Relaxed structures: P-3m1 CaZn2As2(0001) on Cmcm KCuO2(010)

6 cells of CaZn2As2(0001) on 4 of KCuO2(010), with [11-20] along [100]; the film is strained by +4.0% and +0.7% in the plane and −1.1% along its normal. The learned potential PET-MAD placed the film on the substrate, for up to three pairs of terminations. DFT then relaxed up to 6 Å on each side of the interface, with the rest of the substrate held and the rest of the film rigid, and the same atoms of each slab alone.

The interface (48 As, 24 Ca, 32 Cu, 32 K, 64 O and 48 Zn atoms), relaxed in r2SCAN+rVV10:
248
Lattice="4.301 0 0 0 21.6253 0 0 0 64" pbc="T T F"
K 2.156 1.352 7.182
K 2.156 6.758 7.182
K 2.156 12.165 7.182
K 2.156 17.571 7.182
O 0.006 0.027 8.097
O 0.005 2.677 8.098
O 0.006 5.434 8.097
O 0.005 8.083 8.098
O 0.006 10.84 8.097
O 0.005 13.489 8.098
O 0.006 16.246 8.097
O 0.005 18.896 8.098
Cu 0.003 4.055 9.278
Cu 0.003 9.462 9.278
Cu 0.003 14.868 9.278
Cu 0.003 20.274 9.278
Cu 0.003 1.351 9.35
Cu 0.003 6.758 9.35
Cu 0.003 12.164 9.35
Cu 0.003 17.57 9.35
O 4.3 2.732 10.53
O 0.001 5.377 10.531
O 4.3 8.139 10.53
O 0.001 10.783 10.531
O 4.3 13.545 10.53
O 0.001 16.189 10.531
O 4.3 18.951 10.53
O 0.001 21.596 10.531
K 2.156 4.053 11.616
K 2.156 9.459 11.616
K 2.156 14.865 11.616
K 2.156 20.272 11.616
K 0 1.352 12.781
K 0 6.758 12.781
K 0 12.164 12.781
K 0 17.57 12.781
O 2.151 0.025 13.871
O 2.151 2.678 13.871
O 2.151 5.432 13.871
O 2.151 8.084 13.871
O 2.151 10.838 13.871
O 2.151 13.49 13.871
O 2.151 16.244 13.871
O 2.151 18.897 13.871
Cu 2.151 1.352 15.124
Cu 2.151 4.055 15.065
Cu 2.151 6.758 15.124
Cu 2.151 9.461 15.065
Cu 2.151 12.164 15.124
Cu 2.151 14.867 15.065
Cu 2.151 17.57 15.124
Cu 2.151 20.274 15.065
O 2.151 2.729 16.318
O 2.151 5.381 16.318
O 2.151 8.135 16.318
O 2.151 10.787 16.318
O 2.151 13.541 16.318
O 2.151 16.193 16.318
O 2.151 18.948 16.318
O 2.151 21.6 16.318
K 0 4.055 17.408
K 0 9.461 17.408
K 0 14.867 17.408
K 0 20.274 17.408
K 2.151 1.352 18.577
K 2.151 6.758 18.577
K 2.151 12.164 18.577
K 2.151 17.57 18.577
O 0 0.025 19.667
O 0 2.678 19.667
O 0 5.432 19.667
O 0 8.084 19.667
O 0 10.838 19.667
O 0 13.49 19.667
O 0 16.244 19.667
O 0 18.897 19.667
Cu 0 1.352 20.92
Cu 0 4.055 20.86
Cu 0 6.758 20.92
Cu 0 9.461 20.86
Cu 0 12.164 20.92
Cu 0 14.867 20.86
Cu 0 17.57 20.92
Cu 0 20.274 20.86
O 0 2.729 22.113
O 0 5.381 22.113
O 0 8.135 22.113
O 0 10.787 22.113
O 0 13.541 22.113
O 0 16.193 22.113
O 0 18.948 22.113
O 0 21.6 22.113
K 2.151 4.055 23.204
K 2.151 9.461 23.204
K 2.151 14.867 23.204
K 2.151 20.274 23.204
K 4.295 1.349 24.356
K 0.006 6.76 24.36
K 0.013 12.171 24.369
K 0.008 17.563 24.377
O 2.145 0.024 25.45
O 2.141 2.67 25.444
O 2.146 5.437 25.45
O 2.163 8.079 25.455
O 2.163 10.849 25.46
O 2.164 13.495 25.478
O 2.165 16.247 25.491
O 2.15 18.88 25.474
Cu 2.144 4.051 26.622
Cu 2.18 9.462 26.632
Cu 2.153 20.272 26.636
Cu 2.146 1.35 26.697
Cu 2.161 6.755 26.705
Cu 2.178 12.165 26.72
Cu 2.184 14.867 26.668
Cu 2.168 17.569 26.742
O 2.144 2.725 27.878
O 2.147 5.368 27.875
O 2.19 8.137 27.884
O 2.193 10.778 27.89
O 2.198 13.537 27.909
O 2.199 16.187 27.931
O 2.162 18.965 27.902
O 2.156 21.607 27.881
K 4.291 4.017 28.729
K 0.041 9.445 28.727
K 0.049 14.856 28.843
K 0.002 20.336 28.759
Zn 2.301 1.545 31.549
Zn 0.162 12.343 31.629
Zn 2.295 15.983 31.609
Zn 2.3 8.736 31.701
Zn 0.173 5.164 31.796
Zn 0.168 19.532 31.824
As 0.154 2.719 32.002
As 2.309 13.547 31.956
As 0.148 17.122 32.02
As 2.314 20.75 32.029
As 2.319 6.331 32.063
As 0.152 9.932 32.07
Ca 0.159 0.358 33.938
Ca 2.312 3.918 33.948
Ca 2.308 11.169 33.94
Ca 0.156 14.748 33.924
Ca 0.159 7.551 33.979
Ca 2.31 18.334 33.963
As 2.309 1.528 35.727
As 0.159 5.13 35.723
As 2.309 8.745 35.729
As 0.158 12.344 35.719
As 2.308 15.94 35.724
As 0.159 19.552 35.718
Zn 0.158 2.716 36.469
Zn 2.309 6.32 36.469
Zn 0.158 9.924 36.469
Zn 2.309 13.528 36.469
Zn 0.158 17.132 36.469
Zn 2.309 20.737 36.469
Zn 2.314 1.536 38.287
Zn 0.164 5.14 38.287
Zn 2.314 8.744 38.287
Zn 0.164 12.349 38.287
Zn 2.314 15.953 38.287
Zn 0.164 19.557 38.287
As 0.161 2.725 39.038
As 2.312 6.329 39.038
As 0.161 9.934 39.038
As 2.312 13.538 39.038
As 0.161 17.142 39.038
As 2.312 20.746 39.038
Ca 0.161 0.324 40.819
Ca 2.312 3.928 40.819
Ca 0.161 7.532 40.819
Ca 2.312 11.136 40.819
Ca 0.161 14.74 40.819
Ca 2.312 18.345 40.819
As 2.311 1.528 42.604
As 0.16 5.132 42.604
As 2.311 8.736 42.604
As 0.16 12.34 42.604
As 2.311 15.945 42.604
As 0.16 19.549 42.604
Zn 0.158 2.716 43.352
Zn 2.309 6.32 43.352
Zn 0.158 9.924 43.352
Zn 2.309 13.528 43.352
Zn 0.158 17.132 43.352
Zn 2.309 20.737 43.352
Zn 2.314 1.536 45.17
Zn 0.164 5.14 45.17
Zn 2.314 8.744 45.17
Zn 0.164 12.349 45.17
Zn 2.314 15.953 45.17
Zn 0.164 19.557 45.17
As 0.161 2.725 45.921
As 2.312 6.329 45.921
As 0.161 9.934 45.921
As 2.312 13.538 45.921
As 0.161 17.142 45.921
As 2.312 20.746 45.921
Ca 0.161 0.324 47.703
Ca 2.312 3.928 47.703
Ca 0.161 7.532 47.703
Ca 2.312 11.136 47.703
Ca 0.161 14.74 47.703
Ca 2.312 18.345 47.703
As 2.311 1.528 49.487
As 0.16 5.132 49.487
As 2.311 8.736 49.487
As 0.16 12.34 49.487
As 2.311 15.945 49.487
As 0.16 19.549 49.487
Zn 0.158 2.716 50.235
Zn 2.309 6.32 50.235
Zn 0.158 9.924 50.235
Zn 2.309 13.528 50.235
Zn 0.158 17.132 50.235
Zn 2.309 20.737 50.235
Zn 2.314 1.536 52.053
Zn 0.164 5.14 52.053
Zn 2.314 8.744 52.053
Zn 0.164 12.349 52.053
Zn 2.314 15.953 52.053
Zn 0.164 19.557 52.053
As 0.161 2.722 52.795
As 2.311 6.326 52.795
As 0.161 9.93 52.795
As 2.311 13.535 52.795
As 0.161 17.139 52.795
As 2.311 20.743 52.795
Ca 0.165 0.317 54.572
Ca 2.316 3.921 54.572
Ca 0.165 7.526 54.572
Ca 2.316 11.13 54.572
Ca 0.165 14.734 54.572
Ca 2.316 18.338 54.572
As 2.309 1.526 56.493
As 0.158 5.13 56.493
As 2.309 8.734 56.493
As 0.158 12.338 56.493
As 2.309 15.943 56.493
As 0.158 19.547 56.493
Zn 0.16 2.712 56.835
Zn 2.31 6.316 56.835
Zn 0.16 9.92 56.835
Zn 2.31 13.524 56.835
Zn 0.16 17.128 56.835
Zn 2.31 20.733 56.835

The strained slab of P-3m1 CaZn2As2(0001) alone (48 As, 24 Ca and 48 Zn atoms), relaxed in r2SCAN+rVV10:
120
Lattice="4.301 0 0 0 21.6253 0 0 0 38.4" pbc="T T F"
Zn 2.308 1.54 6.627
Zn 0.159 5.141 6.628
Zn 2.308 8.748 6.628
Zn 0.159 12.354 6.629
Zn 2.311 15.96 6.629
Zn 0.158 19.561 6.628
As 0.156 2.723 6.968
As 2.305 6.328 6.965
As 0.155 9.933 6.966
As 2.306 13.539 6.966
As 0.154 17.143 6.967
As 2.304 20.744 6.966
Ca 0.158 0.336 8.889
Ca 2.311 3.941 8.888
Ca 0.158 7.546 8.888
Ca 2.31 11.151 8.888
Ca 0.161 14.755 8.889
Ca 2.305 18.359 8.889
As 2.31 1.528 10.666
As 0.16 5.133 10.666
As 2.31 8.736 10.665
As 0.16 12.342 10.666
As 2.311 15.945 10.667
As 0.159 19.55 10.668
Zn 0.161 2.714 11.407
Zn 2.312 6.318 11.407
Zn 0.161 9.922 11.407
Zn 2.312 13.526 11.407
Zn 0.161 17.131 11.407
Zn 2.312 20.735 11.407
Zn 2.317 1.534 13.225
Zn 0.167 5.138 13.225
Zn 2.317 8.743 13.225
Zn 0.167 12.347 13.225
Zn 2.317 15.951 13.225
Zn 0.167 19.555 13.225
As 0.164 2.723 13.976
As 2.315 6.328 13.976
As 0.164 9.932 13.976
As 2.315 13.536 13.976
As 0.164 17.14 13.976
As 2.315 20.744 13.976
Ca 0.164 0.322 15.758
Ca 2.315 3.926 15.758
Ca 0.164 7.53 15.758
Ca 2.315 11.134 15.758
Ca 0.164 14.739 15.758
Ca 2.315 18.343 15.758
As 2.314 1.526 17.542
As 0.163 5.13 17.542
As 2.314 8.734 17.542
As 0.163 12.339 17.542
As 2.314 15.943 17.542
As 0.163 19.547 17.542
Zn 0.161 2.714 18.29
Zn 2.312 6.318 18.29
Zn 0.161 9.922 18.29
Zn 2.312 13.526 18.29
Zn 0.161 17.131 18.29
Zn 2.312 20.735 18.29
Zn 2.317 1.534 20.108
Zn 0.167 5.138 20.108
Zn 2.317 8.743 20.108
Zn 0.167 12.347 20.108
Zn 2.317 15.951 20.108
Zn 0.167 19.555 20.108
As 0.164 2.723 20.859
As 2.315 6.328 20.859
As 0.164 9.932 20.859
As 2.315 13.536 20.859
As 0.164 17.14 20.859
As 2.315 20.744 20.859
Ca 0.164 0.322 22.641
Ca 2.315 3.926 22.641
Ca 0.164 7.53 22.641
Ca 2.315 11.134 22.641
Ca 0.164 14.739 22.641
Ca 2.315 18.343 22.641
As 2.314 1.526 24.425
As 0.163 5.13 24.425
As 2.314 8.734 24.425
As 0.163 12.339 24.425
As 2.314 15.943 24.425
As 0.163 19.547 24.425
Zn 0.161 2.714 25.173
Zn 2.312 6.318 25.173
Zn 0.161 9.922 25.173
Zn 2.312 13.526 25.173
Zn 0.161 17.131 25.173
Zn 2.312 20.735 25.173
Zn 2.317 1.534 26.991
Zn 0.167 5.138 26.991
Zn 2.317 8.743 26.991
Zn 0.167 12.347 26.991
Zn 2.317 15.951 26.991
Zn 0.167 19.555 26.991
As 0.164 2.72 27.733
As 2.314 6.324 27.733
As 0.164 9.929 27.733
As 2.314 13.533 27.733
As 0.164 17.137 27.733
As 2.314 20.741 27.733
Ca 0.168 0.315 29.51
Ca 2.319 3.92 29.51
Ca 0.168 7.524 29.51
Ca 2.319 11.128 29.51
Ca 0.168 14.732 29.51
Ca 2.319 18.336 29.51
As 2.312 1.524 31.431
As 0.161 5.128 31.431
As 2.312 8.732 31.431
As 0.161 12.337 31.431
As 2.312 15.941 31.431
As 0.161 19.545 31.431
Zn 0.163 2.71 31.773
Zn 2.313 6.314 31.773
Zn 0.163 9.918 31.773
Zn 2.313 13.522 31.773
Zn 0.163 17.127 31.773
Zn 2.313 20.731 31.773
